Relaxed surfaces of MgLa2O4 (P42/ncm)

Miller indices refer to the conventional cell with roughly a = 5.6 Å, c = 12.6 Å. A slab's termination, or an adsorbate's site, needn't be the most stable one. Unless it was free, the lattice is the bulk crystal's, which may come from another functional.

A (100) slab (16 La, 8 Mg and 32 O atoms), relaxed in r2SCAN with the first 24 atoms held:
56
Lattice="5.5654 0 0 0 12.4527 0 0 0 26.7709" pbc="T T F"
O 3.019 4.015 11.757
O 5.329 10.241 11.757
La 5.511 4.515 11.94
La 2.837 10.741 11.94
Mg 0 0 11.994
La 2.728 1.712 12.049
Mg 2.783 6.226 11.994
La 0.054 7.938 12.049
O 0.237 2.212 12.231
O 2.546 8.438 12.231
O 4.174 0 13.385
O 1.391 5.965 13.385
O 4.174 6.226 13.385
O 1.391 12.191 13.385
O 2.546 2.212 14.54
O 0.237 8.438 14.54
La 0.054 1.712 14.722
La 2.728 7.938 14.722
Mg 2.783 0 14.777
La 2.837 4.515 14.831
Mg 0 6.226 14.777
La 5.511 10.741 14.831
O 5.329 4.015 15.013
O 3.019 10.241 15.013
O 4.755 0.013 8.121
O 3.593 6.239 8.121
O 2.459 2.091 9.135
O 0.323 8.318 9.135
Mg 2.984 0.069 9.174
Mg 5.365 6.295 9.174
La 0.072 1.734 9.281
La 2.864 4.412 9.317
La 2.711 7.961 9.281
La 5.484 10.638 9.317
O 5.3 4.111 9.497
O 3.048 10.337 9.497
O 1.454 6.141 10.428
O 1.328 12.368 10.428
O 4.119 0.311 10.735
O 4.23 6.538 10.735
O 1.469 6.172 16.018
O 1.313 12.398 16.018
O 4.087 0.217 16.351
O 4.261 6.444 16.351
O 0.285 2.149 17.427
O 2.999 4.167 17.39
La 5.502 4.464 17.429
O 2.498 8.375 17.427
O 5.349 10.393 17.39
La 2.846 10.69 17.429
La 2.656 1.775 17.486
La 0.127 8.002 17.486
Mg 0.185 0.019 17.586
Mg 2.597 6.246 17.586
O 0.819 6.203 18.653
O 1.964 12.43 18.653

A (100) slab (16 La, 8 Mg and 32 O atoms), relaxed in r2SCAN with the first 24 atoms held:
56
Lattice="5.5654 0 0 0 12.4527 0 0 0 26.7709" pbc="T T F"
O 3.019 4.015 11.757
O 5.329 10.241 11.757
La 5.511 4.515 11.94
La 2.837 10.741 11.94
Mg 0 0 11.994
La 2.728 1.712 12.049
Mg 2.783 6.226 11.994
La 0.054 7.938 12.049
O 0.237 2.212 12.231
O 2.546 8.438 12.231
O 4.174 0 13.385
O 1.391 5.965 13.385
O 4.174 6.226 13.385
O 1.391 12.191 13.385
O 2.546 2.212 14.54
O 0.237 8.438 14.54
La 0.054 1.712 14.722
La 2.728 7.938 14.722
Mg 2.783 0 14.777
La 2.837 4.515 14.831
Mg 0 6.226 14.777
La 5.511 10.741 14.831
O 5.329 4.015 15.013
O 3.019 10.241 15.013
O 4.728 0.055 8.118
O 1.943 6.165 8.12
Mg 2.957 0.083 9.178
O 2.443 2.113 9.184
Mg 0.161 6.237 9.183
La 0.046 1.761 9.283
La 2.817 4.432 9.324
La 2.641 7.977 9.289
O 0.246 8.358 9.297
La 5.459 10.674 9.338
O 5.31 4.149 9.408
O 2.986 10.362 9.473
O 4.073 6.441 10.418
O 1.312 12.387 10.436
O 4.11 0.289 10.736
O 1.303 6.186 10.75
O 4.11 6.515 16.035
O 1.303 12.412 16.021
O 1.312 6.161 16.335
O 4.073 0.215 16.352
O 2.986 4.136 17.298
La 5.459 4.448 17.433
O 5.31 10.376 17.363
La 2.817 10.659 17.447
La 2.641 1.751 17.482
O 0.246 2.132 17.474
La 0.046 7.987 17.488
Mg 0.161 0.011 17.588
Mg 2.957 6.309 17.593
O 2.443 8.339 17.587
O 4.728 6.282 18.653
O 1.943 12.392 18.651

A (100) slab (16 La, 8 Mg and 32 O atoms), relaxed in r2SCAN with the first 18 atoms held:
56
Lattice="5.5654 0 0 0 12.4527 0 0 0 26.8797" pbc="T T F"
O 1.391 0 12.049
O 4.174 0.261 12.049
O 1.391 6.226 12.049
O 4.174 6.488 12.049
O 3.019 4.015 13.203
O 5.329 10.241 13.203
Mg 0 0 13.44
La 5.511 4.515 13.385
Mg 2.783 6.226 13.44
La 2.837 10.741 13.385
La 2.728 1.712 13.494
La 0.054 7.938 13.494
O 0.237 2.212 13.677
O 2.546 8.438 13.677
O 4.174 0 14.831
O 1.391 5.965 14.831
O 4.174 6.226 14.831
O 1.391 12.191 14.831
La 2.547 1.676 8.112
Mg 3.006 6.561 8.213
O 0.599 2.327 8.255
O 3.178 8.452 8.296
La 2.952 10.603 8.311
O 1.45 12.119 9.083
O 4.162 12.359 9.066
O 4.152 5.485 9.202
O 1.584 6.224 9.386
O 2.724 2.113 10.301
La 5.562 1.791 10.476
Mg 5.55 6.034 10.477
Mg 2.807 0.02 10.665
O 3.004 10.342 10.709
La 2.741 4.537 10.761
La 2.609 7.948 10.802
La 0.004 10.8 10.815
O 0.368 8.626 10.951
O 0.065 3.945 11.105
O 2.847 2.281 15.775
O 3.15 10.053 15.929
La 5.524 1.69 16.118
La 2.787 7.879 16.065
La 5.392 10.731 16.078
Mg 0.024 6.206 16.214
O 0.221 8.337 16.171
Mg 2.768 0.193 16.403
La 2.779 4.435 16.404
O 5.507 4.114 16.578
O 4.367 0.002 17.494
O 1.369 0.741 17.678
O 1.38 6.32 17.814
O 4.233 6.56 17.797
O 3.381 3.899 18.625
La 0.17 8.076 18.569
O 0.395 10.227 18.583
Mg 0.223 12.118 18.667
La 5.33 4.55 18.768

A (112) slab (32 La, 16 Mg and 64 O atoms), relaxed in r2SCAN with the first 46 atoms held:
112
Lattice="7.8707 0 0 0 14.7315 0 0 0 29.3438" pbc="T T F"
O 3.935 8.478 12.11
La 0 1.672 12.159
La 2.045 13.025 12.26
La 5.826 13.025 12.26
O 1.633 6.081 12.527
O 6.238 6.081 12.527
O 1.968 3.161 13.009
O 5.903 3.161 13.009
Mg 0 10.526 13.009
O 1.968 10.526 13.009
Mg 3.935 10.526 13.009
O 5.903 10.526 13.009
O 1.633 0.24 13.49
O 6.238 0.24 13.49
La 2.045 8.028 13.757
La 5.826 8.028 13.757
La 0 4.649 13.858
O 3.935 12.575 13.907
La 3.935 4.566 13.988
O 3.935 1.888 14.532
O 0 9.254 14.532
O 0 12.217 14.473
Mg 1.968 2.109 14.672
Mg 5.903 2.109 14.672
O 0 2.33 14.811
O 3.935 9.696 14.811
O 3.935 6.733 14.871
O 0 6.375 15.436
La 0 14.384 15.356
La 3.935 14.301 15.486
La 1.891 10.922 15.586
La 5.98 10.922 15.586
O 2.302 3.979 15.854
O 5.568 3.979 15.854
O 1.968 1.058 16.335
O 5.903 1.058 16.335
Mg 0 8.424 16.335
O 1.968 8.424 16.335
Mg 3.935 8.424 16.335
O 5.903 8.424 16.335
O 2.302 12.869 16.817
O 5.568 12.869 16.817
La 1.891 5.925 17.084
La 5.98 5.925 17.084
La 3.935 2.546 17.185
O 0 10.472 17.234
O 0 1.542 8.084
O 3.935 1.351 8.164
La 0 3.692 8.906
La 1.893 0.447 8.982
La 5.978 0.447 8.982
La 3.935 3.524 9.003
O 0 10.576 9.218
O 1.987 4.85 9.298
O 5.884 4.85 9.298
O 2.013 12.838 9.446
O 5.857 12.838 9.446
Mg 0 12.509 9.689
O 2.017 7.85 9.826
O 5.854 7.85 9.826
Mg 3.935 12.728 9.791
O 2.161 2.234 10.39
O 5.71 2.234 10.39
La 1.812 10 10.425
La 6.059 10 10.425
La 3.935 6.801 10.521
La 0 6.824 10.603
O 0 14.619 10.576
O 3.935 11.347 11.11
O 3.935 14.315 11.067
O 0 4.066 11.203
Mg 1.96 4.242 11.336
Mg 5.911 4.242 11.336
O 3.935 4.383 11.382
O 0 11.94 11.578
O 0 8.858 11.694
La 3.935 1.721 12.096
La 0 2.5 17.297
O 3.935 10.107 17.69
O 3.935 7.065 17.765
O 0 14.512 17.931
Mg 1.978 14.722 17.981
Mg 5.893 14.722 17.981
O 3.935 0.21 18.124
O 0 4.651 18.105
O 0 7.601 18.328
O 3.935 4.283 18.741
La 0 12.145 18.742
La 3.935 12.161 18.709
La 2.115 8.886 18.955
La 5.756 8.886 18.955
O 1.636 1.905 19.128
O 6.235 1.905 19.128
Mg 3.935 6.46 19.613
Mg 0 6.024 19.679
O 1.99 6.146 19.744
O 5.88 6.146 19.744
O 1.893 11.106 19.742
O 5.978 11.106 19.742
O 1.953 13.942 19.835
O 5.918 13.942 19.835
O 3.935 8.38 20.162
La 0 0.391 20.369
La 2.094 3.822 20.382
La 5.776 3.822 20.382
La 3.935 0.425 20.498
O 0 4.3 21.049
Mg 1.965 12.471 21.2
Mg 5.905 12.471 21.2
O 3.935 2.588 21.336
O 3.935 12.883 21.422
O 0 12.953 21.454

A (111) slab (24 La, 12 Mg and 48 O atoms), relaxed in r2SCAN with the first 36 atoms held:
84
Lattice="7.8707 0 0 3.9354 13.0597 0 0 0 26.6287" pbc="T T F"
O 7.871 8.478 11.304
O 3.935 3.909 11.572
Mg 1.968 4.158 11.651
Mg 5.903 4.158 11.651
O 7.871 4.407 11.73
Mg 3.935 10.688 11.651
O 5.903 10.688 11.651
Mg 7.871 10.688 11.651
O 9.838 10.688 11.651
O 7.871 12.898 11.998
O 2.302 6.267 12.318
O 5.568 6.267 12.318
O 3.935 12.696 12.637
La 7.871 1.956 12.938
La 5.98 8.463 13.012
La 9.761 8.463 13.012
La 3.935 1.91 13.085
O 3.935 9.846 13.449
O 1.968 3.565 13.527
O 5.903 3.565 13.527
O 7.871 10.344 13.606
La 3.935 5.221 13.97
La 5.826 11.727 14.043
La 9.915 11.727 14.043
La 7.871 5.174 14.117
O 7.871 7.494 14.418
O 2.302 0.863 14.737
O 5.568 0.863 14.737
O 3.935 7.292 15.056
O 7.871 2.723 15.325
Mg 1.968 2.972 15.404
Mg 5.903 2.972 15.404
Mg 3.935 9.502 15.404
O 5.903 9.502 15.404
Mg 7.871 9.502 15.404
O 9.838 9.502 15.404
O 3.935 5.087 7.841
O 7.871 5.129 7.874
O 5.894 11.596 7.856
O 9.847 11.596 7.856
Mg 1.969 5.565 7.977
Mg 5.902 5.565 7.977
Mg 7.871 12.02 7.971
Mg 3.935 12.13 7.958
O 7.871 0.818 8.895
O 3.935 0.724 9.002
O 5.939 7.295 9.014
O 9.802 7.295 9.014
La 3.935 3.153 9.322
La 7.871 3.062 9.392
La 5.842 9.643 9.373
La 9.899 9.643 9.373
O 7.871 10.877 9.633
O 1.977 4.478 9.666
O 5.893 4.478 9.666
O 3.935 11.197 9.723
La 7.871 6.416 10.228
La 3.935 6.459 10.34
La 5.933 12.97 10.273
La 9.808 12.97 10.273
O 3.935 8.679 10.825
O 1.686 2.041 11.091
O 6.185 2.041 11.091
O 3.935 3.139 15.489
O 3.935 11.666 15.754
O 1.757 5.098 15.895
O 6.113 5.098 15.895
O 7.871 11.549 16.101
La 3.935 0.662 16.722
La 5.843 7.206 16.827
La 9.898 7.206 16.827
La 7.871 0.701 16.869
O 1.945 2.726 17.503
O 5.926 2.726 17.503
La 7.871 4.148 17.54
O 7.871 9.17 17.495
O 3.935 9.296 17.509
La 3.935 4.011 17.633
La 5.947 10.617 17.56
La 9.794 10.617 17.56
O 5.849 12.804 17.822
O 9.892 12.804 17.822
O 3.935 6.221 17.877
O 7.871 6.308 17.87

A (001) slab (8 La, 4 Mg and 16 O atoms), relaxed in r2SCAN:
28
Lattice="5.5654 0 0 0 5.5654 0 0 0 26.2896" pbc="T T F"
O 3.087 3.05 7.808
O 5.251 5.216 7.809
La 5.431 2.871 8.185
La 2.933 5.369 8.178
O 1.661 1.077 9.71
O 4.426 1.605 9.949
Mg 2.764 2.726 9.921
O 1.132 3.876 9.944
Mg 0.011 5.539 9.926
O 3.936 4.365 10.184
La 2.683 0.057 11.733
La 0.023 2.722 11.731
O 0.219 0.178 12.175
O 2.55 2.524 12.181
O 5.332 3.015 14.087
O 3.002 5.361 14.093
La 2.805 2.817 14.536
La 5.466 5.482 14.534
O 1.154 1.174 16.084
Mg 2.794 0 16.342
O 3.915 1.663 16.323
Mg 5.547 2.813 16.347
O 1.643 3.934 16.319
O 4.443 4.462 16.557
La 0.15 0.17 18.089
La 2.648 2.668 18.083
O 2.468 0.323 18.458
O 0.304 2.489 18.459

A (110) slab (24 La, 12 Mg and 48 O atoms), relaxed in r2SCAN with the first 28 atoms held:
84
Lattice="7.8707 0 0 0 12.4527 0 0 0 25.8131" pbc="T T F"
O 0 0.261 11.755
La 2.045 1.712 11.755
La 5.826 1.712 11.755
O 1.633 4.015 11.755
O 6.238 4.015 11.755
O 3.935 5.965 11.755
Mg 1.968 6.226 11.755
Mg 5.903 6.226 11.755
O 0 6.488 11.755
O 2.302 8.438 11.755
O 5.568 8.438 11.755
La 1.891 10.741 11.755
La 5.98 10.741 11.755
O 3.935 12.191 11.755
O 3.935 2.212 13.388
O 0 10.241 13.388
La 0 4.515 13.646
La 3.935 7.938 13.646
Mg 0 0 13.723
O 1.968 0 13.723
Mg 3.935 0 13.723
O 5.903 0 13.723
O 1.968 6.226 13.723
O 5.903 6.226 13.723
La 3.935 4.515 13.8
La 0 7.938 13.8
O 0 2.212 14.058
O 3.935 10.241 14.058
O 3.935 0.181 7.588
O 0 12.272 7.588
O 0 6.19 7.836
Mg 1.968 6.226 7.808
Mg 5.903 6.226 7.808
O 3.935 6.263 7.836
La 1.983 1.752 8.023
La 5.888 1.752 8.023
La 1.953 10.701 8.023
La 5.918 10.701 8.023
O 2.036 3.895 8.204
O 5.835 3.895 8.204
O 1.899 8.558 8.204
O 5.971 8.558 8.204
O 0 2.087 9.439
O 3.935 10.366 9.439
La 0 4.512 9.714
La 3.935 4.577 9.664
La 0 7.875 9.664
La 3.935 7.941 9.714
Mg 0 0.036 9.764
O 1.968 0 9.759
O 5.903 0 9.759
O 1.968 6.226 9.791
O 5.903 6.226 9.791
Mg 3.935 12.417 9.764
O 3.935 2.088 9.88
O 0 10.364 9.88
O 3.935 0.107 15.713
O 0 6 15.744
Mg 1.968 6.226 15.707
Mg 5.903 6.226 15.707
O 3.935 6.452 15.744
O 0 12.346 15.713
La 1.867 1.683 15.804
La 6.004 1.683 15.804
O 2.255 4.131 15.754
O 5.616 4.131 15.754
O 1.681 8.322 15.754
O 6.19 8.322 15.754
La 2.068 10.77 15.804
La 5.802 10.77 15.804
O 0 2.505 17.195
O 3.935 9.948 17.195
La 3.935 4.413 17.441
La 0 8.039 17.441
O 3.935 2.283 17.474
O 0 10.169 17.474
O 1.968 0 17.648
O 5.903 0 17.648
La 0 4.602 17.562
La 3.935 7.851 17.562
Mg 3.935 0.278 17.708
Mg 0 12.175 17.708
O 1.968 6.226 17.895
O 5.903 6.226 17.895
